Relaxed surfaces of InCa2S3 (P-3m1)

Miller indices refer to the conventional cell with roughly a = 4.0 Å, c = 9.8 Å. A slab's termination, or an adsorbate's site, needn't be the most stable one. Unless it was free, the lattice is the bulk crystal's, which may come from another functional.

A (10-13) slab (20 Ca, 10 In and 30 S atoms, net moment 1.9 μB), relaxed in r2SCAN+rVV10 with the first 22 atoms held:
60
Lattice="7.9709 0 0 -1.9539 14.3751 0 0 0 26.9845" pbc="T T F"
Ca -0.014 2.907 11.485
Ca 3.972 2.907 11.485
S 1.981 4.881 11.877
S 5.966 4.881 11.877
In -0.005 6.878 12.296
In 3.98 6.878 12.296
S 1.994 8.875 12.715
S 5.98 8.875 12.715
Ca 0.003 10.849 13.106
Ca 3.989 10.849 13.106
S 2 12.816 13.492
S 5.985 12.816 13.492
Ca 1.965 0.408 13.878
Ca 5.95 0.408 13.878
S -0.027 2.382 14.269
S 3.959 2.382 14.269
In 1.973 4.379 14.689
In 5.958 4.379 14.689
S -0.013 6.376 15.108
S 3.972 6.376 15.108
Ca 1.981 8.35 15.499
Ca 5.967 8.35 15.499
In 0.076 12.384 7.214
S 1.941 14.188 7.949
S -1.886 14.106 8.011
Ca 5.976 1.508 8.343
Ca 1.966 1.616 8.413
S -0.055 3.648 8.748
S 4.012 3.652 8.745
In 5.952 9.791 8.86
Ca 1.981 5.46 9.148
Ca 5.962 5.56 9.185
S 3.825 7.496 9.744
S 0.145 7.513 9.765
In 2.007 9.427 10.219
S 0.138 11.245 10.286
S 3.86 11.206 10.317
Ca 5.991 13.318 10.607
Ca 2.019 13.362 10.561
S 5.979 0.959 11.118
S 1.957 0.974 11.155
S 0.011 10.283 15.83
S 3.959 10.298 15.867
Ca 1.993 12.314 16.377
Ca 5.966 12.27 16.423
S 1.83 0.012 16.698
S 6.08 0.052 16.668
In -0.039 1.83 16.766
S 1.821 3.744 17.22
S 6.112 3.762 17.239
Ca 3.976 5.697 17.8
Ca -0.014 5.797 17.836
In 3.986 1.466 18.126
S 2.023 7.609 18.236
S 5.926 7.606 18.24
Ca 0.002 9.641 18.571
Ca 3.963 9.75 18.642
S 6.044 11.445 19.036
S 1.9 11.526 18.974
In -0.062 13.25 19.77

A (10-13) slab (20 Ca, 10 In and 30 S atoms), relaxed in r2SCAN+rVV10 with the first 24 atoms held:
60
Lattice="7.9709 0 0 -1.9539 14.3751 0 0 0 26.5653" pbc="T T F"
S -0.003 3.439 11.099
S 3.983 3.439 11.099
Ca 1.994 5.406 11.485
Ca 5.979 5.406 11.485
S 0.003 7.38 11.877
S 3.988 7.38 11.877
In 2.002 9.377 12.296
In 5.988 9.377 12.296
S 0.016 11.374 12.715
S 4.002 11.374 12.715
Ca 2.011 13.348 13.106
Ca 5.996 13.348 13.106
S 1.975 0.94 13.492
S 5.961 0.94 13.492
Ca -0.014 2.907 13.878
Ca 3.972 2.907 13.878
S 1.981 4.881 14.269
S 5.966 4.881 14.269
In -0.005 6.878 14.689
In 3.98 6.878 14.689
S 1.994 8.875 15.108
S 5.98 8.875 15.108
Ca 0.003 10.849 15.499
Ca 3.989 10.849 15.499
In -0.007 0.207 7.441
In 3.978 0.207 7.441
S 1.989 2.159 7.955
S 5.974 2.159 7.955
Ca -0.002 4.035 8.389
Ca 3.983 4.035 8.389
S 1.994 6.035 8.732
S 5.979 6.035 8.732
Ca 0.004 7.962 9.165
Ca 3.99 7.962 9.165
In 0.027 12.1 9.19
In 4.013 12.1 9.19
S 2 9.789 9.852
S 5.985 9.789 9.852
S 2.02 13.921 10.34
S 6.005 13.921 10.34
Ca 1.984 1.432 10.665
Ca 5.969 1.432 10.665
S 2.001 12.766 15.835
S 5.986 12.766 15.835
Ca 1.965 0.286 16.495
Ca 5.951 0.286 16.495
S -0.02 2.668 16.729
S 3.966 2.668 16.729
In 1.979 4.342 16.776
In 5.964 4.342 16.776
S 0.005 6.079 17.414
S 3.99 6.079 17.414
Ca 1.997 8.286 17.851
Ca 5.983 8.286 17.851
S 0.005 10.034 18.237
S 3.991 10.034 18.237
Ca 2 12.227 18.689
Ca 5.986 12.227 18.689
S 0.008 13.918 18.973
S 3.994 13.918 18.973

A (10-11) slab (32 Ca, 16 In and 48 S atoms), relaxed in r2SCAN+rVV10 with the first 36 atoms held:
96
Lattice="10.7164 0 0 -2.9785 15.6611 0 0 0 28.0896" pbc="T T F"
Ca 5.385 1.038 11.861
Ca 4.641 4.953 11.861
Ca 3.896 8.868 11.861
Ca 3.151 12.784 11.861
S 3.119 2.639 12.411
S 2.374 6.554 12.411
S 1.629 10.47 12.411
S 0.885 14.385 12.411
Ca 1.596 0.325 12.962
Ca 0.852 4.24 12.962
Ca 0.107 8.156 12.962
Ca -0.638 12.071 12.962
S 10.038 1.922 13.51
S 9.293 5.838 13.51
S 8.549 9.753 13.51
S 7.804 13.668 13.51
In 7.73 3.519 14.045
In 6.986 7.434 14.045
In 6.241 11.349 14.045
In 5.496 15.265 14.045
S 6.167 1.2 14.579
S 5.422 5.115 14.579
S 4.678 9.03 14.579
S 3.933 12.946 14.579
Ca 3.892 2.797 15.128
Ca 3.148 6.713 15.128
Ca 2.403 10.628 15.128
Ca 1.658 14.543 15.128
S 2.37 0.483 15.678
S 1.625 4.399 15.678
S 0.881 8.314 15.678
S 0.136 12.229 15.678
Ca 0.103 2.084 16.229
Ca -0.641 6 16.229
Ca -1.386 9.915 16.229
Ca -2.131 13.83 16.229
In 10.389 0.105 7.374
In 9.693 3.743 7.371
S 7.994 1.535 7.508
S 6.895 9.432 8.237
S 7.725 5.399 8.363
S 6.185 13.504 8.36
Ca 6.125 3.17 8.699
Ca 5.524 7.13 8.681
Ca 4.784 11.082 8.679
Ca 3.885 14.995 8.698
S 3.854 4.815 9.141
S 2.382 12.599 9.133
S 4.548 0.884 9.208
S 3.15 8.762 9.159
Ca 2.325 2.504 9.733
Ca 1.686 6.482 9.706
Ca 0.889 10.321 9.734
Ca 0.181 14.183 9.727
S 0.093 4.327 10.274
S -0.781 8.016 10.318
S -1.519 11.862 10.32
S -2.076 15.628 10.279
In 7.809 9.604 10.503
In 9.225 1.771 10.62
In 8.553 5.673 10.739
In 7.048 13.546 10.742
S 6.919 3.505 11.431
S 6.358 7.318 11.356
S 5.618 11.223 11.359
S 4.733 14.973 11.426
S 8.493 3.811 16.662
S 7.608 7.56 16.731
S 6.869 11.465 16.733
S 6.307 15.279 16.659
In 6.178 5.238 17.347
In 4.674 13.111 17.35
In 6.98 1.352 17.47
In 5.417 9.179 17.587
S 4.585 3.156 17.81
S 4.029 6.922 17.77
S 3.291 10.768 17.772
S 2.418 14.456 17.816
Ca 3.163 0.619 18.356
Ca 2.328 4.601 18.362
Ca 1.621 8.463 18.355
Ca 0.824 12.302 18.384
S 0.941 2.238 18.881
S -0.64 10.021 18.931
S -1.343 13.968 18.949
S 0.127 6.185 18.956
Ca 9.341 3.788 19.391
Ca 8.442 7.701 19.411
Ca 7.703 11.653 19.409
Ca 7.102 15.613 19.391
S 7.041 5.278 19.729
S 5.502 13.384 19.727
S 6.331 9.351 19.853
S 8.211 1.586 20.581
In 5.816 3.015 20.714
In 3.534 15.038 20.72

A (10-12) slab (8 Ca, 4 In and 12 S atoms), relaxed in r2SCAN+rVV10 with the first 12 atoms held:
24
Lattice="4.0001 0 0 0 12.0951 0 0 0 23.546" pbc="T T F"
Ca 2 6.085 10.346
S 0 8.092 10.344
S 0 0.076 10.369
Ca 2 2.083 10.366
S 0 4.084 10.356
In 2 10.132 10.356
Ca 0 0.12 13.2
S 2 2.121 13.19
Ca 0 4.122 13.18
S 2 6.129 13.177
In 0 8.168 13.19
S 2 10.208 13.202
In 0 0.312 6.814
S 2 6.201 7.52
S 2 2.256 7.56
Ca 0 4.155 7.583
Ca 0 8.176 7.555
S 2 10.077 7.901
S 0 8.223 15.645
S 0 0.004 16.025
Ca 2 2.05 15.963
S 0 3.949 15.985
Ca 2 10.125 15.991
In 2 5.893 16.731

A (0001) slab (16 Ca, 8 In and 24 S atoms, net moment 0.9 μB), relaxed in r2SCAN+rVV10 with the first 28 atoms held:
48
Lattice="6.8945 0 0 0 8.0002 0 0 0 34.9037" pbc="T T F"
S 6.892 0 12.481
S 3.444 2 12.481
S 6.892 4 12.481
S 3.444 6 12.481
Ca 4.592 0 14.12
Ca 1.145 2 14.12
Ca 4.592 4 14.12
Ca 1.145 6 14.12
S 2.29 0 15.768
S 5.737 2 15.768
S 2.29 4 15.768
S 5.737 6 15.768
In 6.888 0 17.452
In 3.441 2 17.452
In 6.888 4 17.452
In 3.441 6 17.452
S 4.592 0 19.136
S 1.145 2 19.136
S 4.592 4 19.136
S 1.145 6 19.136
Ca 2.29 0 20.783
Ca 5.738 2 20.783
Ca 2.29 4 20.783
Ca 5.738 6 20.783
S 6.885 0 22.423
S 3.438 2 22.423
S 6.885 4 22.423
S 3.438 6 22.423
In 0.189 0.388 7.409
In 3.483 5.979 8.333
S 1.196 6.061 9.133
S 4.656 7.953 9.144
S 4.6 4.048 9.199
S 1.09 1.961 9.306
Ca 2.279 0.067 10.809
Ca 5.74 2.012 10.761
Ca 2.251 3.923 10.756
Ca 5.802 5.99 10.835
Ca 1.08 1.989 24.069
Ca 4.604 4.067 24.094
Ca 1.142 6.012 24.143
Ca 4.632 7.923 24.148
S 5.793 5.961 25.598
S 2.282 0.048 25.705
S 5.687 2.061 25.77
S 2.226 3.953 25.759
In 3.399 1.979 26.57
In 6.694 4.388 27.495
